Relaxed structures: amorphous Si29In14Te38Se19

A learned potential made each cell by melting and quenching, and DFT then relaxed it at 0 K.

A cell of the glass, with its volume free (14 In, 19 Se, 29 Si and 38 Te atoms), relaxed in r2SCAN+rVV10:
100
Lattice="14.7684 0 0 0 14.7684 0 0 0 14.7684" pbc="T T T"
Te 14.148 6.475 0.041
Si 11.653 6.865 0.353
Si 2.254 0.267 0.527
Se 10.834 9.004 0.615
Si 1.448 9.365 0.632
Te 4.593 14.185 0.59
Si 2.247 2.628 0.893
In 12.62 2.849 1.223
Se 4.326 3.351 1.324
Te 8.091 12.712 1.365
Te 9.32 2.18 1.58
Si 12.64 10.02 1.621
Te 3.632 10.099 1.742
Si 10.423 13.493 1.784
Se 11.088 5.494 2.043
Si 0.484 7.726 1.966
In 13.634 14.028 2.14
In 8.538 6.041 2.186
Se 1.408 13.732 2.202
Se 0.777 3.077 2.563
Te 7.563 8.64 2.619
In 4.665 0.967 3.065
Se 2.143 6.588 3.078
Si 10.309 0.558 3.228
Te 11.785 11.851 3.21
Si 13.701 8.804 3.314
In 7.208 1.996 3.532
Si 3.48 8.436 3.651
Te 12.639 1.102 4.016
Te 0.374 10.721 4.092
In 13.532 5.317 4.23
Si 5.745 8.039 4.308
Te 4.762 13.014 4.298
In 2.553 2.171 4.562
Te 8.16 4.591 4.599
In 7.651 12.069 4.561
Se 12.396 7.877 4.83
Te 8.824 0.253 5.228
Si 6.19 5.974 5.4
Si 2.127 9.424 5.369
Te 3.976 4.822 5.482
In 9.043 9.394 5.514
Te 5.868 9.752 6.084
Te 0.55 3.524 6.361
Se 1.295 7.79 6.78
In 5.046 13.944 6.827
Se 2.42 11.064 6.997
Te 11.195 2.256 7.296
Se 13.362 10.168 7.409
Se 6.63 6.761 7.538
Te 3.179 1.016 7.579
Te 14.277 14.206 7.653
In 4.563 3.423 7.871
Si 0.786 9.706 7.93
Te 7.323 13.029 8.057
Te 10.062 5.811 8.187
Se 7.081 2.93 8.347
Si 12.071 0.282 8.615
Si 13.254 12.096 8.608
Te 10.847 12.838 8.574
Si 7.705 5.066 8.677
Si 0.865 4.075 8.792
Si 11.64 4.026 9.001
Te 13.644 5.652 9.051
Te 3.014 5.43 9.322
Te 8.781 9.666 9.311
Te 4.713 8.907 9.765
Se 3.879 12.833 9.987
Te 0.482 2.069 10.248
Si 1.086 10.014 10.265
Si 6.166 12.508 10.255
Si 6.683 10.207 10.57
Si 3.264 10.742 10.703
Se 11.814 0.738 10.896
Te 7.117 6.052 11.011
Te 14.084 11.644 10.966
Si 11.231 2.943 11.056
Te 11.629 7.909 11.467
Se 1.065 8.109 11.567
Si 9.798 9.653 11.662
Te 4.434 2.237 11.777
Se 9.075 2.828 11.845
In 4.238 5.054 11.945
Te 7.1 14.102 11.93
Si 1.955 2.048 12.279
Se 10.777 11.516 12.477
Si 8.802 4.972 12.654
Te 12.621 4.174 12.761
Te 7.509 9.453 12.924
Si 10.926 6.041 13.009
Se 3.424 10.818 12.974
Te 1.234 14.528 13.04
Si 2.414 8.754 13.343
In 8.449 12.202 13.407
Se 1.354 3.658 13.772
Te 4.063 6.958 13.977
In 6.292 1.798 14.389
Te 7.245 5.123 14.615
Te 14.318 10.919 14.717
Te 11.913 14.217 14.654

A cell of the glass, with its volume free (14 In, 19 Se, 29 Si and 38 Te atoms), relaxed in r2SCAN+rVV10:
100
Lattice="14.9746 0 0 0 14.9746 0 0 0 14.9746" pbc="T T T"
Si 13.302 8.369 0.051
Si 11.789 6.555 0.182
Si 5.706 8.621 0.24
Te 0.279 12.528 0.15
Te 3.182 5.726 0.261
Se 3.687 9.744 0.257
Te 12.778 4.281 0.604
Te 12.01 10.461 0.638
Te 0.29 7.864 1.531
Te 9.792 7.137 1.615
Se 5.754 13.269 1.799
Te 8.462 1.319 1.946
Si 6.886 11.282 2.052
Se 14.611 1.058 2.346
Te 6.074 7.49 2.485
Te 3.511 0.893 2.643
Te 9.115 12.189 2.863
Si 7.567 14.159 2.893
Si 13.183 8.951 3.438
Te 1.884 11.442 3.363
Se 13.335 12.696 3.399
Si 5.836 9.77 3.567
Si 1.351 1.498 3.821
Si 10.651 6.179 3.789
Se 10.196 3.952 4.141
Si 13.912 14.782 4.114
Te 13.11 6.427 4.271
Se 5.633 3.552 4.399
Te 1.026 3.913 4.431
Si 0.346 9.687 4.489
Si 3.631 10.021 4.456
Si 5.002 1.33 4.66
Te 2.228 7.932 4.773
Te 11.405 9.901 5.172
Te 6.944 14.815 5.236
Te 11.941 0.82 5.32
Se 9.339 7.06 5.468
Si 12.855 11.902 5.53
Se 0.794 14.93 5.479
Te 6.987 10.143 5.801
In 3.326 3.792 5.937
Si 9.422 4.845 6.133
Si 4.603 10.457 6.566
In 6.96 4.08 6.742
Te 14.893 10.962 6.704
Si 11.848 13.678 6.749
Te 3.739 1.144 6.797
Se 9.67 13.351 7.044
In 13.165 8.099 7.211
In 14.18 2.037 7.483
Te 3.998 12.573 7.844
Te 11.119 4.308 7.937
Te 4.556 5.332 7.898
Se 4.053 8.888 8.157
Te 13.423 13.945 8.773
Te 7.338 2.15 8.899
Te 11.428 9.749 9.148
Te 7.448 6.629 9.33
Si 3.402 10.666 9.386
In 9.883 12.116 9.361
In 4.752 3.069 9.677
Te 7.39 10.942 9.716
In 9.001 4.38 9.763
Se 1.185 10.707 9.899
Te 2.577 1.416 10.088
In 9.073 8.711 10.153
Si 11.54 13.892 10.492
In 5.718 13.533 10.586
Se 10.525 0.95 10.697
Si 8.563 14.624 11.025
Te 13.872 3.027 11.124
Te 2.537 6.748 11.167
Se 4.308 10.596 11.491
Se 12.88 6.769 11.568
Se 0.405 13.938 11.557
Se 13.525 10.531 11.921
Si 2.048 10.632 12.037
Se 7.42 1.098 12.544
Te 5.268 3.672 12.534
Te 9.552 4.565 12.596
Si 1.391 8.418 12.705
In 3.242 1.553 12.807
Si 13.992 8.426 12.768
Si 11.926 13.471 12.811
In 14.73 1.062 12.94
Si 4.189 5.935 12.948
Te 9.634 8.742 12.921
Si 11 6.704 12.951
In 11.908 3.101 13.073
Te 6.289 7.338 13.114
Si 1.688 12.782 13.06
Te 9.471 12.777 13.144
In 0.287 4.98 13.486
Te 3.932 13.856 13.555
Si 13.222 11.758 13.816
Te 12.185 0.488 14.42
In 8.831 0.193 14.466
Se 1.389 2.301 14.506
Si 2.198 8.023 14.881
Se 7.181 10.355 14.965

A cell of the glass, with its volume free (14 In, 19 Se, 29 Si and 38 Te atoms), relaxed in r2SCAN+rVV10:
100
Lattice="14.8389 0 0 0 14.8389 0 0 0 14.8389" pbc="T T T"
Si 12.734 5.791 0.234
Si 13.818 3.766 0.527
Se 5.115 7.35 0.677
Si 3.297 12.451 0.876
Te 6.496 0.43 1.014
Se 4.153 10.372 0.992
Te 9.917 13.187 0.985
Se 3.942 3.518 1.314
Se 8.305 8.815 1.349
In 13.248 13.908 1.312
Te 12.23 2.18 1.794
Se 0.728 4.279 1.929
Si 12.052 9.535 1.91
Si 4.644 5.584 2.043
Te 1.409 0.54 2.448
Si 6.571 7.8 2.449
Si 12.647 6.333 2.525
Se 13.769 8.316 2.824
Si 10.089 8.551 2.791
Se 12.252 11.575 2.886
Si 2.736 13.307 2.994
In 8.673 14.426 3.137
Te 6.893 5.426 3.179
In 3.306 9.299 3.177
Te 8.943 2.342 3.375
Se 10.541 6.403 3.467
Si 14.024 4.778 3.631
Te 2.72 6.511 3.569
Se 4.753 13.697 4.028
Si 13.322 2.642 4.11
Se 5.735 8.979 4.316
Si 0.073 0.843 4.6
Te 9.305 10.026 4.623
Te 1.884 11.434 4.583
Te 5.016 2.721 4.721
In 13.84 11.637 4.916
Se 13.263 14.22 5.117
Si 7.507 2.455 5.433
Si 4.238 0.468 5.6
Te 8.563 13.331 5.679
Te 11.533 3.071 5.834
Te 14.633 5.827 5.839
In 4.383 7.035 5.966
Te 1.856 0.764 6.482
Si 10.905 9.55 6.503
Se 8.033 4.249 6.688
Se 13.159 9.908 6.701
Si 7.609 0.517 6.804
In 5.438 4.665 7.05
Te 10.459 7.111 7.053
Si 13.17 4.312 7.362
Te 2.489 8.612 7.37
Se 5.439 0.013 7.483
In 1.946 4.363 7.991
In 1.501 12.224 8.096
Te 9.555 10.724 8.303
Te 14.337 2.459 8.689
Se 12.001 13.822 8.831
Te 8.862 1.411 8.859
Si 9.886 8.395 9.133
Te 4.651 3.181 9.314
Te 5.918 7.332 9.316
Te 4.436 12.045 9.377
In 12.639 5.656 9.643
In 3.803 9.3 9.793
Te 0.645 6.267 10.129
Si 10.306 14.569 10.133
Te 1.512 14.761 10.174
Se 8.872 5.219 10.339
Si 8.213 7.388 10.375
Te 11.956 8.293 10.596
In 13.849 13.432 10.654
In 6.321 4.709 10.836
Te 14.83 10.799 10.823
In 12.476 3.226 10.952
Se 9.259 12.734 11.132
Si 3.14 13.165 11.261
Se 6.34 0.369 11.418
Si 11.219 1.084 11.832
Si 1.944 11.409 12.273
Si 0.716 5.426 12.499
Te 7.874 8.599 12.508
Te 3.121 9.204 12.503
Si 7.665 13.647 12.477
Si 4.458 14.655 12.621
Te 3.228 5.613 12.855
Se 3.156 1.693 13.028
Te 12.831 14.422 13.046
Te 14.713 3.034 13.051
In 10.544 8.077 13.106
Te 6.612 4.153 13.533
Te 6.385 11.71 13.453
Te 9.63 2.01 13.569
Si 4.249 3.562 13.866
Te 14.413 7.238 13.864
Te 10.55 5.439 13.968
Te 12.012 10.126 14.338
Si 8.535 14.711 14.359
Te 1.088 12.391 14.474
Si 5.064 13.551 14.57

A cell of the glass, with its volume free (14 In, 19 Se, 29 Si and 38 Te atoms), relaxed in r2SCAN+rVV10:
100
Lattice="14.8929 0 0 0 14.8929 0 0 0 14.8929" pbc="T T T"
Te 1.065 0.654 0.376
Se 4.576 10.503 0.37
Se 11.818 10.717 0.45
Si 3.83 6.787 0.569
Te 8.111 9.198 0.565
In 4.355 0.901 0.685
Se 8.007 1.4 0.779
In 9.92 3.876 0.892
Te 1.984 5.085 0.906
Si 2.951 8.934 0.856
Si 7.708 6.77 1.087
Se 11.44 0.029 1.4
In 10.548 8.489 1.697
Te 13.152 7.272 1.813
Si 5.642 6.251 1.981
Si 3.986 11.188 2.499
Si 12.088 11.515 2.513
Te 5.614 3.907 2.696
Te 14.492 12.127 2.848
Se 8.558 13.183 2.77
Te 3.129 13.477 2.751
Si 8.154 0.563 2.929
Se 2.349 9.648 2.928
Te 9.203 6.157 3.036
Si 10.825 13.392 3.061
In 12.197 4.501 3.168
Te 14.222 1.49 3.579
Se 4.943 7.385 3.927
Se 5.852 11.151 3.861
Se 6.198 0.681 4.131
Si 12.718 8.105 4.137
Te 11.011 9.967 4.253
Te 9.566 2.07 4.369
Te 0.559 4.926 4.815
Si 5.853 9.159 5
In 13.946 13.932 4.95
Te 14.817 8.815 5.305
In 4.348 4.836 5.414
Te 11.225 13.699 5.501
Te 3.203 1.641 5.628
Se 8.043 8.829 5.643
Si 14.513 2.721 5.688
Se 11.875 6.56 5.671
Si 7.583 1.488 5.848
In 4.303 13.255 5.864
Si 14.13 6.584 6.185
Te 2.509 10.514 6.871
Si 1.134 1.553 7.05
Te 12.495 3.162 7.144
Te 6.999 3.58 7.077
Si 4.733 9.391 7.066
Te 7.841 14.297 7.318
Te 0.381 14.087 7.433
Si 7.848 9.78 7.729
In 4.619 2.387 7.938
Se 6.004 11.118 7.885
Te 13.325 10.869 8.139
Te 5.297 7.216 8.318
Se 9.663 11.038 8.316
Te 14.707 6.561 8.598
Si 14.038 4.124 8.916
Si 1.172 2.842 9.057
Se 3.05 4.086 9.151
Si 7.462 8.125 9.309
In 0.955 10.685 9.395
Te 11.948 14.625 9.47
Se 4.904 0.289 9.581
Si 7.231 0.095 9.713
Te 9.019 6.281 9.651
In 11.803 8.131 9.968
Si 12.8 12.301 10.186
Te 8.589 2.116 10.39
Te 2.803 8.859 10.411
Si 9.053 11.305 10.535
Te 12.429 3.937 10.817
Si 10.111 0.221 11.148
Te 0.734 1.276 11.133
Si 8.432 13.479 11.204
Te 7.204 9.749 11.342
Te 0.077 12.392 11.479
Te 1.174 5.517 11.801
Te 11.253 11.106 11.829
In 3.53 0.894 11.915
Si 13.565 5.344 12.624
In 9.517 7.694 12.619
Si 2.264 7.798 12.563
Se 4.295 3.192 13.008
Se 12.689 7.308 12.968
Se 11 0.952 13.148
Se 4.35 7.053 13.228
Te 4.302 13.516 13.177
Si 0.579 2.347 13.586
Si 2.258 3.945 13.591
Te 8.114 13.095 13.71
Te 7.945 5.311 13.946
Te 0.907 9.032 14.254
Te 13.472 3.607 14.472
In 13.573 13.116 14.504
In 1.898 12.507 14.647
Si 9.662 14.871 14.74

A cell of the glass, with its volume free (14 In, 19 Se, 29 Si and 38 Te atoms), relaxed in r2SCAN+rVV10:
100
Lattice="14.8273 0 0 0 14.8273 0 0 0 14.8273" pbc="T T T"
Te 3.426 3.948 0.153
Te 12.973 7.737 0.206
Si 1.556 5.658 0.688
Te 14.484 3.901 0.962
Te 2.939 0.132 1.098
In 7.314 5.26 1.321
Te 9.051 0.863 1.441
Si 3.834 10.632 1.494
Te 13.482 0.339 1.57
Te 1.964 8.917 1.722
Si 13.038 5.734 1.792
Se 5.927 9.793 1.923
Si 12.072 13.112 1.903
Te 10.83 4.484 2.056
Si 3.367 12.779 2.423
Te 8.735 11.876 2.725
Si 0.858 14.585 2.69
Si 10.143 13.998 2.814
Se 1.18 12.339 3.019
Te 4.739 6.409 3.093
In 7.774 2.941 3.413
Te 12.796 11.228 3.543
Si 2.772 7.839 3.894
Se 4.812 2.612 3.955
Se 10.006 8.302 3.958
Te 13.468 6.729 4.093
Si 10.34 10.562 4.139
Se 1.667 4.238 4.171
Te 4.904 13.395 4.266
Se 0.932 0.932 4.58
Si 3.88 4.59 4.655
Si 1.076 6.347 4.747
Si 10.464 14.758 5.014
In 3.445 0.773 5.35
Te 3.306 9.737 5.429
Te 8.048 0.587 5.524
Te 11.967 1.903 5.529
In 7.005 4.849 5.747
Si 9.64 7.73 6.205
Te 13.687 12.746 6.234
Te 7.101 7.911 6.342
In 14.243 9.417 6.358
Si 10.048 11.213 6.358
Se 7.799 11.628 6.394
Se 10.43 5.65 6.474
Si 11.226 13.18 6.601
Se 4.307 5.326 6.704
Te 0.7 6.42 7.277
Te 10.942 9.313 7.738
In 2.607 8.425 7.794
Si 8.716 1.326 7.864
Si 11.059 1.587 7.88
Te 2.988 2.025 7.899
Te 5.179 13.491 8.001
Si 7.426 12.562 8.446
Te 7.249 3.245 8.514
Se 0.954 10.319 8.749
Se 14.645 13.81 8.672
Si 11.073 14.182 8.679
In 9.551 4.942 8.89
In 0.05 2.064 9.01
In 6.484 7.394 9.025
Si 8.808 14.244 9.262
Te 11.608 3.191 9.69
Se 4.401 8.966 9.686
In 4.285 0.555 9.868
Se 7.528 10.84 9.942
Si 12.838 13.428 9.988
Te 5.41 5.149 10.357
Te 8.993 7.269 10.434
Te 12.813 7.015 10.645
In 14.708 8.99 10.612
Te 12.464 11.079 11.015
Te 3.1 13.143 11.325
Se 1.82 4.921 11.447
In 3.726 7.12 11.538
Te 8.146 14.365 11.719
Si 7.102 12.018 11.854
Se 12.785 14.559 11.997
Te 4.917 2.071 12.128
Te 0.616 1.78 12.447
In 7.513 5.826 12.433
Si 2.731 3.132 12.715
Se 1.45 8.244 12.658
Si 5.101 12.697 12.905
Se 11.865 4.417 12.98
Si 13.287 6.235 12.995
Si 13.042 12.525 13.069
Si 0.794 6.039 13.269
Te 8.092 10.193 13.366
In 1.576 14.21 13.475
Te 8.312 3.374 13.659
Te 3.884 10.556 13.702
Te 5.299 6.976 14.058
Se 0.168 12.088 14.078
Se 9.247 6.963 14.382
Si 10.176 4.914 14.453
Si 6.021 9.363 14.484
Te 11.171 12.001 14.639
Te 6.083 13.936 14.732

A cell of the glass, with its volume free (14 In, 19 Se, 29 Si and 38 Te atoms), relaxed in r2SCAN+rVV10:
100
Lattice="14.786 0 0 0 14.786 0 0 0 14.786" pbc="T T T"
Te 1.915 12.627 0.049
Te 6.851 12.659 0.277
Te 4.961 9.863 0.624
Se 6.897 3.796 1.082
In 9.483 2.876 1.332
Se 10.598 5.341 1.263
Te 12.317 1.495 1.37
Si 3.432 8.027 1.404
In 1.364 1.392 1.456
Te 14.664 4.68 1.457
Si 11.2 14.027 1.452
Te 1.083 8.925 1.717
In 5.159 14.271 1.812
Se 13.866 11.621 2.051
Se 10.332 10.503 2.216
Te 9.138 14.756 2.639
In 8.028 12.107 2.696
Si 11.831 12.245 2.841
Te 3.268 12.6 3.283
Si 10.03 5.426 3.406
In 5.069 10.172 3.431
Te 2.914 3.429 3.699
Te 4.181 7.481 3.786
Se 8.777 7.467 3.769
Se 12.603 7.807 3.813
In 1.039 6.219 3.943
Si 10.558 8.897 3.938
Te 6.146 0.952 4.014
In 5.995 4.388 4.039
Se 9.209 3.432 4.1
Te 0.163 14.706 4.319
In 11.603 1.402 4.432
Si 11.689 5.948 4.916
Si 3.904 1.562 5.013
Te 7.111 11.076 5.043
Si 2.606 14.317 5.066
Te 0.984 9.567 5.238
Si 11.706 12.574 5.207
Te 13.515 4.245 5.418
Te 10.84 10.254 6.128
Si 13.809 13.22 6.067
Te 9.724 13.779 6.244
In 13.402 9.072 6.701
Si 0.709 11.719 6.722
Te 10.393 6.381 7.044
Se 4.448 2.282 7.148
Te 2.855 13.308 7.348
In 10.875 2.214 7.354
Te 4.44 9.882 7.701
Si 14.043 5.193 7.78
In 1.948 8.571 7.833
Te 1.719 5.741 7.95
Se 6.91 13.99 7.943
Te 13.512 0.04 7.992
Si 4.798 0.16 8.033
Si 12.62 6.999 8.03
Te 6.264 6.397 8.707
Se 8.117 9.77 8.69
In 11.114 13.594 8.724
Te 0.015 10.475 8.878
Si 6.078 8.87 9.259
Se 13.309 3.653 9.367
Te 11.363 11.175 10.05
Si 7.676 14.44 10.064
Te 9.899 0.865 10.165
Si 4.407 0.322 10.335
Te 2.418 1.862 10.447
Te 12.426 7.496 10.463
Se 9.241 4.639 10.645
Si 8.944 10.812 10.555
Si 7.366 5.931 10.916
Si 13.17 5.179 11.132
Se 6.382 1.131 11.221
In 3.424 6.845 11.197
Te 14.541 13.361 11.327
Se 7.769 12.56 11.437
Se 4.026 13.111 11.443
Te 5.484 9.298 11.703
Te 0.778 5.048 11.956
Si 1.232 0.502 12.241
Te 5.763 4.551 12.246
Si 7.523 7.9 12.294
Se 9.287 9.36 12.312
Te 1.142 9.467 12.291
In 12.24 1.03 12.797
Si 9.431 4.041 12.89
Te 11.984 4.459 13.231
Si 0.257 11.712 13.191
Si 2.996 14.172 13.207
Se 0.168 1.832 13.648
Se 9.181 1.903 13.579
Te 11.196 12.767 14.015
Si 7.53 4.971 14.063
Si 0.164 8.218 14.277
Si 0.78 5.951 14.35
Te 12.487 8.778 14.355
Te 3.328 6.118 14.515
Se 7.565 7.227 14.478
Te 4.16 1.175 14.569
Si 13.164 11.226 14.623
